Computed properties of Ti3VTe6 (R-3)

The starting structure is a guess, made by putting other elements into another crystal's structure, and relaxing or resizing it with learned potentials.

How was it computed?
r2SCAN: meta-GGA DFT (our DFT code), gave the structure
PBEsol: plane-wave DFT (our DFT code), relaxed for itself
PET-OMat-S: machine-learned potential, relaxed for itself

Computing times, on virtual CPUs of a shared AMD EPYC server
Method | k-points | One run
r2SCAN (our DFT code) | 6×6×6 | 1.7 min on 2 CPUs
r2SCAN (VASP) | 6×6×6 | not given
PBEsol (our DFT code) | 6×6×6 | 91 s on 1 CPU
r2SCAN+rVV10 (our DFT code) | 6×6×6 | 1.7 min on 6 CPUs
v2-sregTM (VASP) | 6×6×6 | not given
HISS (our DFT code) | 6×6×6 | 2.9 min on 16 CPUs
PET-OMat-S | n/a | under 1 s on 1 CPU
One run is the wall time to compute the 10-atom cell from scratch, at fixed geometry with those k-points, plus any analysis of its bands, orbitals and charges, which differs between methods.

r2SCAN tends to overstate a metal's moments. The density of states is a broadened average over interpolated bands, and can be 20% or more from the value at the Fermi level itself. Bulk Ti3VTe6 was computed with parallel spins. At its relaxed geometry under PBEsol, the lower of two antiparallel starts ends within 15 meV per magnetic atom, so the true order is left open. That test may not hold for r2SCAN, which finds much larger moments.

Where are the atoms?
Trigonal, R-3 (No. 148, hexagonal axes), with a = 6.770 Å, c = 19.648 Å
Ti 3a (0, 0, 0), 6c (0, 0, 0.3336)
V 3b (0, 0, 1/2)
Te 18f (0.3331, 0.0023, 0.0846)

What is known of its stability?
At 0 K, PBEsol finds no imaginary vibration at the zone centre.

What does the calculation predict?
Formation energy (eV/atom): r2SCAN gives −0.816, PBEsol gives −0.669, PET-OMat-S gives −0.647
Spin moment per atom (μB): r2SCAN gives 0.50, PBEsol gives 0.18
Volume per atom (Å³): r2SCAN gives 26.00, PBEsol gives 23.38, PET-OMat-S gives 24.99
Bulk modulus (GPa): PET-OMat-S gives 39
Density of states at E_F (states/eV per atom): r2SCAN gives 0.46, PBEsol gives 0.72

It has no band gap in r2SCAN, and the states at the Fermi level are mainly Ti d. The hybrid HSE06 in our DFT code has no result, as its electronic state failed the program's own checks. The hybrid HSE06 in the program VASP has no result, as it failed a test of convergence.